Relaxed structures: In0.125Ga0.875Sb/AlAs0.125Sb0.875 on GaSb(001)

Each layer is strained to the substrate's lattice, and an alloy is one quasirandom cell.

A superlattice of the two layers (Al24As4Ga20In4Sb44), relaxed in r2SCAN:
96
Lattice="8.6394 0 0 0 8.6394 0 0 0 36.9207" pbc="T T T"
Ga 4.283 0.08 0.724
Ga 4.265 4.242 0.682
Ga 0.057 4.327 0.752
In 0.021 8.63 0.811
Sb 6.466 4.386 2.183
Sb 2.179 4.299 2.338
Sb 6.36 8.573 2.325
Sb 2.264 0.024 2.429
Ga 2.183 2.182 3.939
In 6.472 2.199 3.9
Ga 6.437 6.444 3.857
Ga 2.202 6.46 3.894
Sb 8.632 6.474 5.391
Sb 0.083 2.162 5.522
Sb 4.327 6.457 5.464
Sb 4.25 2.172 5.552
Ga 0.014 4.348 7
Ga 4.31 4.335 7.025
Ga 0.012 8.608 6.999
Ga 4.311 8.616 7.022
Sb 2.17 4.337 8.542
Sb 6.473 4.323 8.523
Sb 6.485 8.633 8.545
Sb 2.157 8.62 8.567
Ga 2.176 2.178 10.078
Ga 6.464 2.175 10.071
Ga 2.178 6.46 10.084
Ga 6.461 6.462 10.076
Sb 8.636 2.248 11.575
Sb 0.007 6.394 11.556
Sb 4.311 6.472 11.635
Sb 4.324 2.162 11.655
Ga 0.005 4.335 13.188
Ga 4.321 4.333 13.2
In 0.021 8.629 13.184
Ga 4.3 8.621 13.182
Sb 2.16 4.323 14.746
Sb 6.488 4.404 14.729
Sb 2.247 -0.001 14.832
Sb 6.392 8.547 14.758
Ga 2.187 2.184 16.314
Ga 2.17 6.458 16.325
In 6.468 2.15 16.368
Ga 6.474 6.485 16.372
Sb 0.122 2.134 17.94
Sb 0.028 6.501 17.903
Sb 4.297 6.481 17.894
Sb 4.21 2.155 17.978
Al 0.03 4.311 19.434
Al 4.295 4.339 19.441
Al 0.139 0.005 19.527
Al 4.192 8.618 19.497
Sb 6.466 0.021 20.923
Sb 6.472 4.293 20.949
As 2.185 0.007 20.991
Sb 2.17 4.324 21.005
Al 6.479 6.487 22.439
Al 2.168 6.592 22.407
Al 2.257 2.062 22.46
Al 6.37 2.145 22.529
Sb 0.01 2.142 23.937
As 4.299 2.139 23.943
Sb 0.011 6.498 23.957
Sb 4.315 6.493 23.964
Al 4.322 0.106 25.409
Al 4.307 4.208 25.389
Al 8.634 0.009 25.499
Al 0.009 4.311 25.475
Sb 2.178 0.016 26.991
Sb 6.458 0.019 26.998
Sb 2.18 4.302 26.994
Sb 6.458 4.302 27.002
Al 2.171 6.483 28.528
Al 6.484 2.142 28.573
Al 2.155 2.157 28.55
Al 6.466 6.499 28.551
Sb 0.014 2.14 30.112
Sb 4.306 2.128 30.093
Sb 0.014 6.503 30.116
Sb 4.304 6.516 30.098
Al 4.317 4.318 31.567
Al 8.638 4.305 31.639
Al 0.104 0.022 31.726
Al 4.222 0.007 31.702
Sb 2.198 4.296 33.133
Sb 6.436 4.293 33.148
As 2.181 0.039 33.154
Sb 6.465 0.023 33.176
Al 2.182 6.582 34.514
Al 2.274 2.076 34.653
Al 6.454 6.468 34.661
Al 6.341 2.166 34.758
Sb 0.016 2.224 36.096
Sb 0.05 6.416 36.07
As 4.279 2.138 36.182
Sb 4.264 6.503 36.155
